Relaxed point defects in SbLiCs2Cl6 (Fm-3m)

Each is one defect in a periodic cell, named by the atoms that it adds and removes. Nearby atoms may have rearranged, and its site needn't be the most stable one. Unless it was free, the lattice is the bulk crystal's, which may come from another functional.

Cl in place of one Li atom (Cl31Cs10Li4Sb5, charge -2), loosely relaxed in r2SCAN+rVV10:
50
Lattice="0 10.4144 0 -10.4144 5.2072 -5.2072 -5.2072 5.2072 10.4144" pbc="T T T"
Cl -10.352 7.84 -5.113
Li -10.41 10.408 -5.134
Cl -10.326 12.979 -5.112
Cl -10.473 10.411 -2.673
Cs -7.695 7.829 -2.597
Cs -7.683 12.987 -2.577
Cl -10.39 15.613 -2.542
Cl -7.885 5.217 -0.129
Cl -5.161 7.701 -0.103
Cl -10.497 7.773 -0.104
Sb -10.54 10.411 -0.054
Cl -8.121 10.403 -0.095
Cl -10.483 13.05 -0.095
Li -10.413 15.619 -0.064
Sb -5.201 5.228 -0.016
Cl -5.225 10.439 0.047
Cl -5.175 13.171 -0.036
Cl -2.543 5.21 0.101
Cl -2.305 10.396 0.058
Cl -10.388 15.624 2.282
Cs -7.767 7.843 2.458
Cs -7.763 12.988 2.46
Cs -2.737 2.569 2.568
Cs -2.731 7.841 2.569
Cl -10.365 10.406 2.597
Cs -13.009 13.014 2.605
Cs -13.009 18.219 2.605
Cl -5.313 5.235 2.679
Cl -5.27 10.401 2.93
Cl -10.314 7.838 5.141
Cl -10.309 12.976 5.135
Sb -10.356 15.613 5.097
Li -5.267 5.207 5.205
Cl -2.93 5.206 5.204
Cl -12.687 10.413 5.207
Li -10.346 10.407 5.2
Cl -7.875 10.41 5.236
Cl -2.603 10.407 5.194
Cl -13.01 15.612 5.235
Cl -7.738 15.616 5.184
Cl -5.298 7.777 5.29
Sb -15.503 10.406 5.252
Sb -5.254 10.411 5.347
Cl -5.293 13.052 5.261
Cl -10.338 15.612 7.526
Cl -10.299 10.4 7.744
Cl -5.228 5.2 7.813
Cs -7.826 7.779 7.928
Cs -7.808 13.03 7.904
Cl -5.211 10.411 8.155

Cl in place of one Li atom (Cl31Cs10Li4Sb5, charge +1, atomic moments summing to 0.9 μB), loosely relaxed in r2SCAN+rVV10:
50
Lattice="0 10.4144 0 -10.4144 5.2072 -5.2072 -5.2072 5.2072 10.4144" pbc="T T T"
Sb -10.23 5.207 -5.115
Cl -10.506 10.411 -2.748
Cs -7.792 7.89 -2.644
Cs -7.792 12.926 -2.64
Cl -10.328 15.62 -2.469
Cl -5.127 5.194 -2.437
Cl -7.645 5.188 -0.078
Sb -10.588 10.413 -0.103
Cl -8.162 10.405 -0.084
Sb -5.203 5.202 -0.01
Cl -5.213 7.577 -0.007
Cl -10.481 7.762 -0.042
Cl -5.202 10.408 0.018
Cl -10.476 13.062 -0.045
Cl -5.196 13.241 0.001
Li -10.673 15.622 -0.018
Cl -2.761 5.211 0.06
Cl -2.244 10.421 0.059
Cl -5.278 5.207 2.419
Cl -10.275 15.62 2.386
Cs -7.868 7.899 2.544
Cl -10.488 10.411 2.544
Cs -7.869 12.924 2.541
Cs -2.616 2.517 2.631
Cs -2.619 7.903 2.624
Cs -13.005 12.999 2.599
Cs -13.006 18.242 2.603
Cl -5.323 10.419 2.857
Li -10.378 10.414 4.932
Cl -2.962 5.214 5.001
Cl -12.923 15.621 5.134
Sb -10.293 15.619 5.089
Cl -7.68 15.614 5.057
Cl -10.311 7.816 5.161
Cl -10.314 13.007 5.156
Cl -15.547 13.064 5.232
Li -15.348 15.617 5.232
Cl -15.554 18.178 5.233
Cl -5.299 7.81 5.256
Sb -5.322 10.415 5.332
Cl -2.698 10.412 5.27
Cl -5.295 13.02 5.263
Cl -12.655 10.406 5.394
Cl -7.923 10.419 5.363
Li -5.235 5.205 5.477
Cl -10.3 15.616 7.563
Cl -5.107 5.209 7.863
Cs -7.747 7.716 7.86
Cs -7.75 13.113 7.866
Cl -5.33 10.413 8.011

Cl in place of one Li atom (Cl31Cs10Li4Sb5, charge -1, atomic moments summing to 0.9 μB), loosely relaxed in r2SCAN+rVV10:
50
Lattice="0 10.4144 0 -10.4144 5.2072 -5.2072 -5.2072 5.2072 10.4144" pbc="T T T"
Cl -10.365 7.841 -5.131
Li -10.395 10.408 -5.139
Cl -10.344 12.979 -5.127
Cl -10.496 10.41 -2.687
Cs -7.751 7.842 -2.645
Cs -7.739 12.974 -2.631
Cl -10.354 15.614 -2.526
Cl -7.811 5.219 -0.119
Cl -10.481 7.773 -0.088
Sb -10.564 10.41 -0.054
Cl -8.137 10.397 -0.104
Cl -10.46 13.05 -0.083
Li -10.419 15.618 -0.067
Sb -5.204 5.227 -0.01
Cl -5.203 7.742 -0.019
Cl -5.207 10.444 0.006
Cl -5.204 13.127 0.002
Cl -2.602 5.216 0.098
Cl -2.274 10.398 0.068
Cl -10.351 15.621 2.273
Cs -7.833 7.849 2.536
Cs -7.826 12.975 2.531
Cs -2.67 2.557 2.623
Cl -5.312 5.228 2.598
Cs -2.664 7.851 2.629
Cl -10.398 10.406 2.586
Cs -13.01 13.011 2.604
Cs -13.009 18.222 2.603
Cl -5.275 10.402 2.936
Cl -10.326 12.977 5.145
Sb -10.358 15.613 5.057
Cl -7.724 15.614 5.146
Li -5.267 5.204 5.21
Cl -2.931 5.209 5.156
Cl -10.326 7.839 5.162
Sb -15.468 10.408 5.25
Cl -12.682 10.41 5.243
Li -10.344 10.408 5.183
Cl -2.612 10.405 5.223
Cl -5.277 13.051 5.246
Cl -13 15.614 5.203
Cl -5.286 7.775 5.27
Cl -7.885 10.412 5.264
Sb -5.249 10.41 5.364
Cl -10.327 15.604 7.485
Cl -5.198 5.2 7.823
Cl -10.303 10.413 7.802
Cs -7.782 7.768 7.874
Cs -7.772 13.048 7.862
Cl -5.248 10.413 8.146

Cl in place of one Sb atom (Cl31Cs10Li5Sb4, charge -2), relaxed in r2SCAN+rVV10:
50
Lattice="0 10.4144 0 -10.4144 5.2072 -5.2072 -5.2072 5.2072 10.4144" pbc="T T T"
Li -10.349 10.411 -5.159
Cs -7.88 7.751 -2.81
Cs -7.852 13.044 -2.806
Cl -5.26 10.282 -2.605
Cl -10.351 10.435 -2.533
Cl -10.165 15.568 -2.371
Cl -2.882 10.446 -0.448
Cl -5.281 12.989 -0.19
Cl -7.941 5.23 -0.069
Sb -5.232 5.221 -0.073
Li -5.288 10.458 -0.055
Cl -12.925 15.602 -0.079
Cl -0.046 2.925 0.016
Cl -2.682 5.198 -0.004
Cl -0.044 7.482 0.009
Cl -10.447 7.784 0.008
Cl -5.223 7.832 0.027
Cl -7.757 10.388 0.01
Sb -10.411 10.402 0.057
Cl -10.431 13.04 0.126
Li -10.473 15.605 0.067
Cl -1.318 10.407 1.178
Cl -5.085 10.49 2.402
Cs -7.774 13.021 2.534
Cl -10.399 15.697 2.55
Cs -2.565 2.748 2.573
Cl -5.222 5.151 2.59
Cs -2.561 7.661 2.589
Cs -7.794 7.796 2.56
Cl -10.371 10.338 2.702
Cs -13.199 12.816 2.811
Cs -13.204 18.414 2.817
Cl -5.179 7.771 5.034
Cl -7.773 10.437 5.104
Sb -5.14 10.42 5.101
Cl -10.297 12.992 5.102
Cl -5.138 13.045 5.107
Cl -12.948 15.616 5.135
Cl -7.708 15.593 5.102
Cl -2.621 5.21 5.188
Li -10.568 10.392 5.229
Sb -10.353 15.607 5.175
Cl -10.251 7.836 5.295
Cl -12.847 10.4 5.293
Li -5.219 5.22 5.393
Cl -5.233 5.223 7.657
Cl -5.133 10.4 7.666
Cl -10.223 10.54 7.741
Cs -7.589 7.821 7.791
Cs -7.58 13.036 7.814

Cs in place of one Cl atom (Cl29Cs11Li5Sb5, charge +2), loosely relaxed in r2SCAN+rVV10:
50
Lattice="0 10.4144 0 -10.4144 5.2072 -5.2072 -5.2072 5.2072 10.4144" pbc="T T T"
Cl -10.346 15.595 -2.67
Cl -10.452 10.384 -2.466
Cl -5.209 10.411 -2.504
Cs -7.83 8.006 -2.354
Cs -7.848 12.748 -2.303
Cl -7.828 5.187 -0.091
Sb -0.384 10.411 -0.06
Cl -2.74 10.456 -0.083
Cl -12.846 15.592 -0.132
Sb -5.164 5.18 -0.009
Cl -2.525 5.15 0.01
Cl -10.443 7.748 0.035
Cl -5.127 7.829 -0.001
Li -5.478 10.375 0.028
Cl -10.442 13.025 0.046
Cl -5.169 12.961 0.026
Li -10.345 15.598 -0.014
Sb -10.539 10.384 0.1
Cl -7.822 10.376 0.251
Cs -13.07 18.023 2.424
Cl -5.206 5.187 2.527
Cl -5.026 10.389 2.52
Cs -13.056 13.162 2.46
Cs -2.581 2.647 2.617
Cs -7.812 7.7 2.584
Cs -2.578 7.719 2.606
Cs -7.81 13.074 2.593
Cl -10.429 15.6 2.611
Cl -10.704 10.374 2.864
Cl -7.653 10.316 4.944
Cl -5.164 7.742 5.12
Sb -5.058 10.384 5.086
Cl -5.206 13.038 5.12
Li -5.323 5.186 5.244
Cl -2.694 5.18 5.213
Cl -10.491 7.788 5.21
Li -9.788 10.688 5.173
Cl -15.534 12.985 5.211
Sb -10.48 15.628 5.232
Cl -7.812 15.599 5.222
Cl -15.61 18.208 5.209
Cl -10.629 12.911 5.251
Cl -13.11 15.654 5.27
Cs -12.749 10.25 5.467
Cl -10.3 10.367 7.605
Cs -7.799 7.852 7.695
Cs -7.807 12.944 7.727
Cl -5.202 5.181 7.772
Cl -5.231 10.386 7.8
Li -5.248 10.415 10.224

Cs in place of one Cl atom (Cl29Cs11Li5Sb5, charge +1, atomic moments summing to 0.5 μB), loosely relaxed in r2SCAN+rVV10:
50
Lattice="0 10.4144 0 -10.4144 5.2072 -5.2072 -5.2072 5.2072 10.4144" pbc="T T T"
Cl -5.302 10.362 -2.596
Cl -10.176 15.626 -2.593
Cl -10.428 10.435 -2.491
Cs -7.863 7.886 -2.395
Cs -7.879 12.795 -2.127
Cl -10.461 7.741 -0.051
Sb -0.079 0.295 0.023
Cl -7.836 5.169 0.039
Sb -5.197 5.185 -0.017
Cl -2.533 5.192 0.014
Cl -5.262 7.748 0.002
Cl -2.972 10.271 0.036
Li -5.284 10.415 -0.024
Cl -5.227 12.918 0.046
Li -10.403 15.585 -0.019
Cl -0.046 7.975 0.058
Sb -10.511 10.37 0.065
Cl -10.465 13.014 0.089
Cl -7.823 10.296 0.171
Cs -13.103 18.012 2.13
Cs -13.159 13.107 2.375
Cs -2.569 2.538 2.466
Cl -5.187 5.177 2.514
Cs -2.606 7.79 2.517
Cs -7.8 12.996 2.539
Cl -10.474 15.637 2.536
Cs -7.798 7.697 2.553
Cl -5.308 10.326 2.589
Cl -10.497 10.34 2.841
Cl -2.5 10.318 4.948
Cl -5.161 12.99 4.997
Cl -2.687 5.192 5.121
Cl -5.344 7.701 5.129
Sb -5.174 10.365 5.111
Cs -12.555 9.392 5.232
Cl -7.751 10.45 5.228
Cl -11.256 12.888 5.165
Cl -7.801 15.216 5.218
Sb -10.439 15.586 5.209
Cl -12.978 16.261 5.218
Li -5.32 5.171 5.299
Cl -9.845 7.599 5.281
Li -9.883 11.119 5.258
Cl -15.311 13.313 5.269
Cl -10.451 10.405 7.586
Cl -5.119 5.2 7.755
Cl -5.188 10.47 7.853
Cs -7.72 7.748 7.973
Cs -7.744 13.048 7.972
Li -5.186 10.623 10.295

Li in place of one Cl atom (Cl29Cs10Li6Sb5, charge +2), relaxed in r2SCAN+rVV10:
50
Lattice="0 10.4144 0 -10.4144 5.2072 -5.2072 -5.2072 5.2072 10.4144" pbc="T T T"
Cl -10.275 15.665 -2.575
Cl -5.125 10.437 -2.467
Cs -7.853 7.99 -2.449
Cl -10.443 10.437 -2.197
Cs -7.86 12.778 -2.114
Sb -5.168 5.247 -0.17
Cl -5.162 7.845 -0.068
Cl -2.464 5.416 -0.032
Cl -10.448 7.78 0.034
Cl -2.043 10.226 0.047
Li -5.511 10.443 -0.02
Cl -5.058 12.995 0.015
Li -10.432 15.62 0.029
Cl -0.133 2.773 0.075
Cl -7.747 5.216 0.071
Cl -10.508 13.022 0.161
Sb -10.615 10.392 0.25
Cl -7.91 10.377 0.32
Cs -13.143 17.962 2.22
Cl -5.111 5.242 2.259
Cl -5.085 10.379 2.451
Cs -2.574 2.608 2.56
Cs -7.796 7.722 2.601
Cs -2.538 7.797 2.597
Cs -7.781 13.117 2.607
Cs -13.146 13.223 2.556
Cl -10.444 15.623 2.61
Cl -11.665 10.312 3.364
Cl -7.855 10.389 5.025
Sb -5.206 10.4 5.029
Cl -2.556 10.353 5.019
Cl -5.233 13.087 5.017
Cl -2.736 5.188 5.073
Cl -5.201 7.774 5.084
Cl -10.324 7.798 5.185
Li -12.316 9.016 5.246
Li -10.209 10.683 5.169
Cl -10.328 13.027 5.219
Sb -10.413 15.612 5.232
Cl -7.741 15.653 5.176
Sb -15.292 10.635 5.273
Cl -13.069 15.552 5.302
Cl -14.699 18.47 5.272
Li -5.265 5.208 5.439
Cl -11.547 10.302 7.065
Cl -5.293 10.462 7.748
Cs -7.74 13.085 7.716
Cl -5.147 5.267 7.845
Cs -7.778 7.821 7.778
Li -5.145 10.498 10.124

Li in place of one Cl atom (Cl29Cs10Li6Sb5, charge -2), loosely relaxed in r2SCAN+rVV10:
50
Lattice="0 10.4144 0 -10.4144 5.2072 -5.2072 -5.2072 5.2072 10.4144" pbc="T T T"
Cl -10.39 10.409 -2.759
Cl -5.236 10.408 -2.587
Cl -5.162 5.178 -2.496
Cs -7.837 7.928 -2.541
Cs -7.85 12.885 -2.517
Cl -10.264 15.609 -2.521
Cl -10.411 7.765 -0.054
Sb -10.405 10.396 -0.061
Li -5.335 10.406 -0.134
Li -10.327 15.606 -0.055
Cl -7.83 5.18 0.048
Cl -2.552 5.207 0.003
Cl -7.761 10.405 0.036
Cl -10.442 13.039 -0.032
Sb -5.201 5.191 0.075
Cl -5.363 7.806 0.076
Cl -5.343 12.99 0.087
Cl -3.129 10.386 0.203
Cs -2.516 2.518 2.434
Cs -2.518 7.868 2.447
Cl -10.419 15.623 2.364
Cs -13.03 18.017 2.432
Cl -10.362 10.381 2.479
Cs -13.021 13.215 2.454
Cl -5.166 5.188 2.727
Cl -5.5 10.417 2.681
Cs -7.924 7.683 2.762
Cs -7.954 13.119 2.784
Cl -2.563 10.417 4.975
Cl -2.576 5.163 5.062
Cl -5.116 7.782 5.143
Li -12.671 10.425 5.089
Cl -12.885 15.61 5.141
Li -5.103 5.192 5.246
Cl -11.444 8.608 5.154
Sb -15.331 10.42 5.185
Sb -5.187 10.401 5.183
Cl -11.369 12.197 5.151
Cl -5.177 13.021 5.167
Cl -15.471 13.123 5.192
Li -15.358 15.625 5.165
Sb -10.182 15.627 5.162
Cl -15.46 18.128 5.189
Li -10.09 10.373 5.426
Cl -7.832 10.353 5.359
Cl -7.456 15.628 5.388
Cl -4.794 5.208 7.691
Cl -5.213 10.406 7.892
Cs -7.715 7.563 8.038
Cs -7.718 13.242 8.028

Li in place of one Cl atom (Cl29Cs10Li6Sb5, charge +1, atomic moments summing to 0.5 μB), relaxed in r2SCAN+rVV10:
50
Lattice="0 10.4144 0 -10.4144 5.2072 -5.2072 -5.2072 5.2072 10.4144" pbc="T T T"
Cl -5.257 10.43 -2.57
Cs -7.906 7.94 -2.513
Cl -10.249 15.576 -2.521
Cl -10.448 10.462 -2.294
Cs -7.841 12.785 -2.152
Sb -5.207 5.26 -0.168
Cl -5.323 7.835 -0.089
Cl -2.47 5.45 -0.039
Cl -10.43 7.766 -0.034
Li -5.028 10.435 -0.032
Cl -2.713 10.361 0.027
Cl -5.167 13.015 0.03
Li -10.448 15.617 0.006
Cl -0.137 2.769 0.114
Cl -7.761 5.201 0.079
Cl -10.496 13.013 0.142
Sb -10.572 10.395 0.166
Cl -7.947 10.376 0.266
Cs -13.083 18.015 2.19
Cl -5.124 5.27 2.269
Cs -2.621 2.546 2.52
Cs -2.569 7.891 2.513
Cl -5.317 10.386 2.549
Cs -13.13 13.15 2.544
Cl -10.445 15.613 2.533
Cs -7.855 7.75 2.615
Cs -7.793 13.1 2.62
Cl -11.367 10.338 3.265
Cl -2.749 5.189 5.008
Cl -2.564 10.362 5.009
Cl -5.173 7.783 5.101
Sb -5.22 10.389 5.103
Cl -5.286 13.09 5.059
Cl -10.479 7.775 5.201
Li -12.355 9.268 5.218
Cl -7.84 10.257 5.226
Li -10.107 10.703 5.219
Cl -13.04 15.438 5.244
Sb -10.428 15.611 5.212
Cl -7.721 15.73 5.196
Cl -14.496 18.46 5.238
Sb -15.218 10.586 5.296
Cl -10.196 13.019 5.264
Li -5.243 5.202 5.446
Cl -11.388 10.322 7.139
Cl -5.061 5.251 7.824
Cl -5.217 10.482 7.822
Cs -7.695 13.204 7.848
Cs -7.774 7.729 7.891
Li -5.18 10.326 10.173

Li in place of one Cl atom (Cl29Cs10Li6Sb5, charge -1, atomic moments summing to 0.5 μB), loosely relaxed in r2SCAN+rVV10:
50
Lattice="0 10.4144 0 -10.4144 5.2072 -5.2072 -5.2072 5.2072 10.4144" pbc="T T T"
Cl -10.373 10.408 -2.76
Cl -5.311 10.401 -2.617
Cs -7.86 7.881 -2.499
Cs -7.867 12.928 -2.493
Cl -10.175 15.61 -2.544
Cl -5.211 5.216 -2.447
Cl -12.933 15.628 -0.152
Sb -10.471 10.399 -0.066
Li -5.315 10.408 -0.052
Li -10.353 15.606 -0.074
Cl -2.552 5.201 0.033
Cl -10.444 7.756 -0.02
Cl -10.454 13.054 -0.012
Cl -7.847 5.192 0.109
Sb -5.212 5.197 0.136
Cl -5.329 7.813 0.093
Cl -7.77 10.402 0.133
Cl -3.067 10.397 0.061
Cl -5.325 12.992 0.067
Cs -2.481 2.469 2.418
Cs -2.481 7.922 2.428
Cs -13.074 13.149 2.441
Cs -13.084 18.078 2.44
Cl -10.609 10.395 2.463
Cl -10.42 15.616 2.501
Cs -7.885 7.766 2.655
Cl -5.293 10.418 2.657
Cs -7.897 13.022 2.67
Cl -5.22 5.171 2.753
Li -12.454 10.414 4.898
Cl -2.607 5.173 4.997
Cl -5.16 7.77 5.132
Cl -7.801 10.332 5.141
Cl -12.957 15.612 5.123
Li -5.208 5.191 5.237
Cl -11.194 8.531 5.191
Sb -15.22 10.411 5.167
Sb -5.165 10.395 5.184
Cl -11.167 12.288 5.179
Cl -5.237 13.023 5.18
Cl -15.398 13.108 5.192
Li -15.527 15.617 5.182
Sb -10.394 15.621 5.188
Cl -15.4 18.124 5.183
Cl -7.681 15.63 5.315
Li -9.976 10.404 5.683
Cl -4.916 5.206 7.645
Cl -5.269 10.392 7.89
Cs -7.661 7.598 8.061
Cs -7.668 13.208 8.06

Li in place of one Sb atom (Cl30Cs10Li6Sb4, charge -2), relaxed in r2SCAN+rVV10:
50
Lattice="0 10.4144 0 -10.4144 5.2072 -5.2072 -5.2072 5.2072 10.4144" pbc="T T T"
Cs -7.903 7.716 -2.715
Cs -7.906 13.103 -2.72
Cl -10.399 10.407 -2.585
Cl -10.405 15.618 -2.629
Cl -5.233 10.41 -2.537
Li -10.415 15.616 -0.309
Cl -7.896 5.208 0.04
Sb -5.217 5.201 -0.005
Cl -2.62 5.197 0.004
Cl -10.419 7.767 0.047
Cl -5.247 7.843 -0.007
Sb -10.413 10.409 0.013
Cl -7.815 10.402 -0.005
Li -4.898 10.409 -0.019
Cl -2.576 10.412 0.003
Cl -5.255 12.975 -0.011
Cl -10.404 13.051 0.042
Cl -12.941 15.608 0.035
Cs -2.49 2.508 2.504
Cs -2.486 7.897 2.5
Cl -5.231 10.413 2.509
Cl -5.183 5.197 2.584
Cs -7.806 7.806 2.598
Cs -7.806 13.012 2.598
Cl -10.429 15.616 2.612
Cl -10.38 10.409 2.689
Cs -13.123 12.924 2.694
Cs -13.126 18.312 2.697
Cl -2.671 5.21 5.165
Cl -10.359 7.843 5.202
Cl -5.207 7.767 5.152
Cl -13.037 10.412 5.194
Li -10.715 10.41 5.218
Cl -7.797 10.414 5.203
Sb -5.201 10.41 5.186
Cl -10.361 12.976 5.208
Cl -5.196 13.052 5.159
Cl -15.617 13.16 5.204
Li -15.616 15.617 5.203
Cl -12.991 15.615 5.193
Sb -10.394 15.616 5.202
Cl -7.715 15.613 5.155
Cl -15.617 18.065 5.202
Li -5.199 5.203 5.508
Cl -10.377 10.408 7.732
Cl -5.209 5.205 7.828
Cl -5.214 10.406 7.785
Cs -7.711 7.717 7.913
Cs -7.707 13.104 7.918
Li -5.203 5.228 10.407

Sb in place of one Cl atom (Cl29Cs10Li5Sb6, charge +2), loosely relaxed in r2SCAN+rVV10:
50
Lattice="0 10.4144 0 -10.4144 5.2072 -5.2072 -5.2072 5.2072 10.4144" pbc="T T T"
Cl -9.703 5.297 -2.791
Cl -10.387 10.468 -2.316
Cs -7.712 12.849 -2.325
Cs -7.852 8.092 -2.167
Li -10.304 15.669 -0.062
Cl -7.764 5.229 0.035
Cl -10.5 7.804 0.044
Cl -5.195 7.857 0.035
Li -5.134 10.447 -0.019
Cl -2.787 10.387 0.002
Cl -5.139 13.009 0.031
Cl -10.452 13.076 -0.003
Sb -5.101 5.248 0.064
Cl -2.43 5.344 0.134
Sb -10.532 10.474 0.101
Cl -7.858 10.478 0.246
Cs -13.238 13.212 2.333
Cs -13.181 17.866 2.28
Cs -2.554 2.601 2.521
Cs -7.802 7.721 2.549
Cs -2.563 7.886 2.515
Cl -5.213 10.424 2.515
Cs -7.723 13.167 2.502
Cl -5.164 5.247 2.626
Cl -10.472 15.542 2.579
Cl -11.464 10.162 3.141
Cl -7.913 10.584 4.786
Cl -2.565 10.373 4.93
Cl -2.653 5.272 5.044
Sb -5.241 10.435 5.02
Cl -10.387 7.495 5.143
Cl -5.354 7.802 5.087
Cl -5.221 13.072 5.057
Li -5.277 5.227 5.158
Cl -15.476 13.235 5.249
Sb -10.465 15.457 5.199
Cl -7.837 15.555 5.206
Cl -15.08 18.424 5.16
Sb -12.677 10.309 5.306
Cl -13.037 15.74 5.251
Cl -11.594 12.511 5.371
Li -9.8 9.791 5.651
Cl -5.113 5.258 7.644
Cl -10.169 10.403 7.795
Cl -5.392 10.432 7.776
Cl -10.418 15.607 7.802
Cs -7.736 7.72 7.939
Cs -7.721 13.098 7.891
Li -5.176 10.528 10.142
Sb -5.151 5.426 10.248

Sb in place of one Cl atom (Cl29Cs10Li5Sb6, charge +4), relaxed in r2SCAN+rVV10:
50
Lattice="0 10.4144 0 -10.4144 5.2072 -5.2072 -5.2072 5.2072 10.4144" pbc="T T T"
Cl -9.789 15.518 -2.785
Cl -5.143 10.46 -2.514
Cs -7.833 8.063 -2.281
Cl -10.455 10.374 -2.223
Cs -7.88 12.697 -2.028
Cl -5.049 7.772 -0.067
Sb -5.062 5.133 -0.05
Cl -2.457 5.074 0.032
Cl -7.729 5.173 -0.037
Cl -10.448 7.717 0.044
Cl -0.152 7.726 0
Li -5.458 10.336 -0.004
Cl -5.057 12.921 0.029
Li -10.367 15.548 0.028
Cl -2.216 10.439 0.144
Sb -10.579 10.32 0.187
Cl -10.491 12.965 0.17
Cl -7.884 10.306 0.347
Cs -13.281 17.979 2.171
Cl -5.087 5.16 2.363
Cl -5.044 10.31 2.423
Cs -13.168 13.241 2.392
Cs -7.685 7.569 2.468
Cs -7.728 13.123 2.465
Cs -2.527 2.572 2.596
Cs -2.526 7.715 2.589
Cl -10.509 15.642 2.695
Cl -10.974 10.609 3.467
Cl -7.756 9.931 4.919
Cl -2.47 10.342 4.939
Cl -5.14 7.669 5.034
Sb -5.14 10.28 4.965
Cl -5.415 12.983 5.004
Sb -15.49 20.669 5.097
Cl -2.711 5.123 5.182
Li -9.354 11.381 5.166
Cl -15.384 12.868 5.213
Cl -7.912 15.589 5.18
Li -5.307 5.085 5.284
Cl -10.565 13.38 5.335
Cl -13.106 15.543 5.33
Sb -10.492 15.853 5.252
Cl -12.364 18.69 5.311
Sb -12.383 10.611 5.474
Cl -10.535 10.456 7.107
Cl -5.248 5.146 7.72
Cl -5.331 10.37 7.706
Cs -7.666 7.73 7.832
Cs -7.748 13.075 7.864
Li -5.167 10.307 10.064

Sb in place of one Cl atom (Cl29Cs10Li5Sb6, charge -2), loosely relaxed in r2SCAN+rVV10:
50
Lattice="0 10.4144 0 -10.4144 5.2072 -5.2072 -5.2072 5.2072 10.4144" pbc="T T T"
Li -10.411 10.409 -5.197
Cs -7.947 7.851 -2.56
Cl -10.466 10.417 -2.592
Cl -5.281 10.404 -2.632
Cs -7.942 12.975 -2.567
Cl -10.56 15.613 -2.328
Cl -0.142 2.885 -0.009
Cl -7.912 5.205 0.027
Sb -5.22 5.203 0.007
Cl -0.133 7.519 -0.009
Cl -5.318 7.83 -0.018
Cl -13.018 10.415 0.013
Sb -10.416 10.411 0.027
Cl -7.744 10.41 -0.033
Li -5.213 10.41 -0.024
Cl -2.948 10.412 -0.015
Cl -5.322 12.991 -0.026
Cl -12.995 15.614 0.038
Li -10.412 15.619 -0.008
Cl -2.666 5.204 0.056
Cl -10.455 7.783 0.082
Cl -10.446 13.036 0.088
Cs -2.572 2.485 2.487
Cs -2.573 7.92 2.485
Cl -10.453 15.616 2.518
Cs -7.788 7.775 2.58
Cl -10.188 10.407 2.631
Cl -5.32 10.415 2.553
Cs -7.79 13.044 2.58
Cs -13.142 13.066 2.554
Cs -13.134 18.173 2.563
Cl -5.158 5.2 2.691
Cl -5.199 7.783 5.105
Cl -5.182 13.039 5.114
Cl -7.763 15.611 5.091
Li -5.192 5.205 5.194
Cl -10.204 7.824 5.23
Sb -15.259 10.408 5.201
Sb -12.729 10.423 5.194
Li -10.086 10.365 5.238
Sb -5.175 10.413 5.187
Cl -10.22 13.013 5.224
Cl -13.025 15.609 5.176
Sb -10.382 15.61 5.184
Cl -7.793 10.435 5.256
Cl -5.338 5.209 7.507
Cl -5.257 10.411 7.791
Cs -7.762 7.688 7.922
Cl -10.268 10.416 7.853
Cs -7.76 13.135 7.924

Sb in place of one Cl atom (Cl29Cs10Li5Sb6, charge +3, atomic moments summing to 0.6 μB), loosely relaxed in r2SCAN+rVV10:
50
Lattice="0 10.4144 0 -10.4144 5.2072 -5.2072 -5.2072 5.2072 10.4144" pbc="T T T"
Cl -9.478 15.473 -2.944
Cl -5.144 10.43 -2.512
Cs -7.746 8.019 -2.266
Cl -10.405 10.373 -2.222
Cs -7.82 12.688 -1.973
Cl -12.849 15.574 -0.256
Sb -5.09 5.14 -0.021
Cl -2.472 5.081 0.034
Cl -10.435 7.721 0.038
Cl -5.051 7.788 0.001
Li -5.31 10.334 -0.003
Cl -7.771 5.159 0.058
Cl -2.49 10.417 0.054
Cl -5.07 12.934 0.064
Sb -10.524 10.329 0.199
Cl -10.476 12.985 0.158
Li -10.316 15.556 0.152
Cl -7.826 10.3 0.362
Cs -13.266 18.027 2.246
Cl -5.003 10.352 2.45
Cs -13.169 13.224 2.379
Cl -5.084 5.157 2.485
Cs -7.676 7.608 2.493
Cs -2.502 2.577 2.572
Cs -2.501 7.723 2.562
Cs -7.761 13.097 2.558
Cl -10.534 15.683 2.68
Cl -11.09 10.573 3.404
Cl -7.733 10.185 4.756
Cl -5.159 7.727 5.03
Sb -5.111 10.343 4.975
Cl -5.323 13.026 5.019
Li -5.294 5.127 5.06
Cl -2.661 5.151 5.194
Cl -15.453 12.881 5.161
Cl -7.894 15.681 5.167
Cl -10.447 13.346 5.254
Cl -13.106 15.442 5.331
Sb -10.508 15.79 5.26
Sb -12.696 10.561 5.425
Li -9.676 11.029 5.358
Cl -12.195 18.656 5.406
Cl -10.395 10.414 7.494
Cl -5.333 5.176 7.599
Cl -5.337 10.364 7.702
Cs -7.762 7.81 7.793
Cs -7.805 13.021 7.8
Li -5.187 10.328 10.059
Sb -5.224 15.474 10.116
Cl -5.311 12.895 10.295
